Relaxed structures from a DFT study of Cl on C's site in SiC (P63mc); 4H polytype, on the C site with 4 Si at 1.88 to 1.90 Å

They can include metastable forms, forms that only their symmetry keeps from distorting, and reference structures, such as a clean host or a free molecule. Many lattices were held, and may come from another functional. Learned potentials proposed many of the starting structures, and made any amorphous part.

A supercell with the defect (79 C, 1 Cl and 80 Si atoms, charge -1), relaxed in r2SCAN:
160
Lattice="-6.1558 10.6622 0 7.6948 -2.6655 -10.0772 -12.3116 -5.3311 0" pbc="T T T"
Si -0.018 -5.319 -10.059
Si 1.524 -2.625 -10.07
Si 4.628 -2.634 -10.07
Si -6.185 -0.031 -10.071
Si -3.073 -0.009 -10.066
Si -7.743 2.656 -10.072
Si 0.009 5.326 -10.065
Si 0.025 0.046 -10.037
Si -4.872 2.527 -9.97
Si 1.523 2.626 -10.039
Si -3.086 5.623 -9.965
Si -0.951 2.324 -9.818
C -6.153 -5.33 -8.201
C -3.079 -5.334 -8.201
C -7.691 -2.666 -8.207
C -4.613 -2.664 -8.2
C -1.535 -2.665 -8.208
C 1.546 -2.664 -8.182
C 4.622 -2.659 -8.185
C -9.236 0.003 -8.189
C -6.166 -0.007 -8.186
C -3.076 0 -8.185
C 0.013 -0.048 -8.151
C 3.081 0.001 -8.188
C -10.779 2.655 -8.208
C -7.709 2.663 -8.187
C -4.645 2.657 -8.161
C 1.587 2.682 -8.15
C -6.161 5.337 -8.184
C -0.001 5.326 -8.18
C -3.081 5.353 -8.156
C -1.565 2.679 -8.111
Si -4.619 -6.232 -7.575
Si -6.16 -3.548 -7.577
Si -3.068 -3.55 -7.577
Si -0.003 -3.542 -7.554
Si -7.705 -0.9 -7.556
Si -4.618 -0.892 -7.551
Si 4.621 -0.88 -7.55
Si -9.247 1.774 -7.556
Si 0.029 1.76 -7.609
Si -0.001 7.107 -7.555
Si -1.53 -0.899 -7.549
Si 1.544 -0.895 -7.537
Si -6.192 1.758 -7.528
Si -3.08 1.771 -7.543
Si 3.094 1.781 -7.545
Si -7.705 4.442 -7.549
Si -1.537 4.442 -7.539
Si 1.55 4.438 -7.543
Si -4.633 4.451 -7.545
Si -3.075 7.141 -7.527
C -7.684 -6.214 -5.67
C -9.231 -3.56 -5.651
C -6.191 -3.532 -5.709
C -3.043 -3.534 -5.712
C -10.775 -0.886 -5.651
C -7.703 -0.889 -5.66
C -4.624 -0.898 -5.672
C -1.541 -0.884 -5.658
C -12.318 1.772 -5.663
C -9.239 1.773 -5.663
C -6.167 1.772 -5.652
C -3.085 1.771 -5.657
C 0.01 1.772 -5.668
C -10.772 4.401 -5.711
C -7.703 4.444 -5.674
C -4.619 4.442 -5.663
C -1.541 4.446 -5.653
C -6.152 7.111 -5.662
C 1.548 -0.891 -5.647
C -3.077 7.113 -5.647
Si -4.617 -2.732 -5.052
Si -1.54 -2.661 -5.05
Si -10.779 2.664 -5.051
Si -1.53 2.656 -5.051
Si -9.289 5.363 -5.05
Si -9.218 -5.336 -5.036
Si -6.096 -5.297 -5.05
Si -7.696 -2.668 -5.046
Si -12.313 0.001 -5.034
Si -9.235 0.002 -5.033
Si -6.153 -0.013 -5.039
Si -3.089 -0.013 -5.042
Si 0.003 0.006 -5.042
Si -13.844 2.681 -5.038
Si -7.705 2.677 -5.037
Si -4.618 2.66 -5.04
Si 1.536 2.657 -5.042
Si -6.17 5.329 -5.04
Si -3.079 5.331 -5.032
Si -4.618 7.999 -5.028
Si -10.773 6.217 -3.255
C -10.78 2.67 -3.155
C -7.695 2.664 -3.153
C -4.614 2.661 -3.161
C -1.536 2.666 -3.156
C -9.174 5.296 -3.152
C -6.15 5.329 -3.156
C -7.702 7.994 -3.155
C -9.242 -5.334 -3.144
C -10.77 -2.665 -3.149
C -7.69 -2.668 -3.141
C -4.619 -2.596 -3.149
C -12.311 0.001 -3.147
C -9.233 0.003 -3.145
C -6.16 0.004 -3.149
C -3.076 0.004 -3.15
C -0.004 -0.005 -3.15
C -13.858 2.658 -3.148
C -12.377 5.295 -3.146
C -3.08 5.326 -3.149
C -4.621 7.992 -3.144
Si -7.704 -4.453 -2.523
Si -10.78 -4.445 -2.527
Si -12.309 -1.778 -2.524
Si -9.232 -1.775 -2.52
Si -6.151 -1.766 -2.523
Si -3.083 -1.77 -2.528
Si -13.854 0.883 -2.524
Si -10.772 0.893 -2.519
Si -7.692 0.897 -2.515
Si -4.617 0.887 -2.524
Si -1.538 0.89 -2.529
Si -6.151 3.55 -2.525
Si -3.077 3.548 -2.525
Si -15.395 3.551 -2.52
Si -12.324 3.553 -2.526
Si -9.231 3.552 -2.518
Si -7.69 6.214 -2.519
Si -4.621 6.212 -2.511
Si -6.162 8.879 -2.521
C -10.788 -4.44 -0.631
C -12.308 -1.777 -0.631
C -9.234 -1.772 -0.626
C -6.179 -1.754 -0.616
C -13.85 0.877 -0.63
C -10.774 0.888 -0.626
C -7.687 0.903 -0.624
C -4.612 0.887 -0.625
C -1.535 0.894 -0.632
C -15.401 3.547 -0.623
C -12.327 3.533 -0.616
C -9.258 3.499 -0.647
C -6.117 3.533 -0.647
C -3.068 3.55 -0.631
C -13.89 6.227 -0.615
Cl -10.773 6.22 -0.606
C -4.614 6.207 -0.623
C -7.655 6.264 -0.645
C -9.221 8.903 -0.616
C -6.16 8.883 -0.627
Si -13.846 -2.66 -0.004
Si -10.775 -2.662 -0.004
Si -12.307 -0.002 -0.004
Si -9.223 0.016 -0.008
Si -0.007 -0.008 -0.008
Si -4.605 2.666 -0.003
Si -3.085 5.325 -0.009
Si -4.63 7.977 0
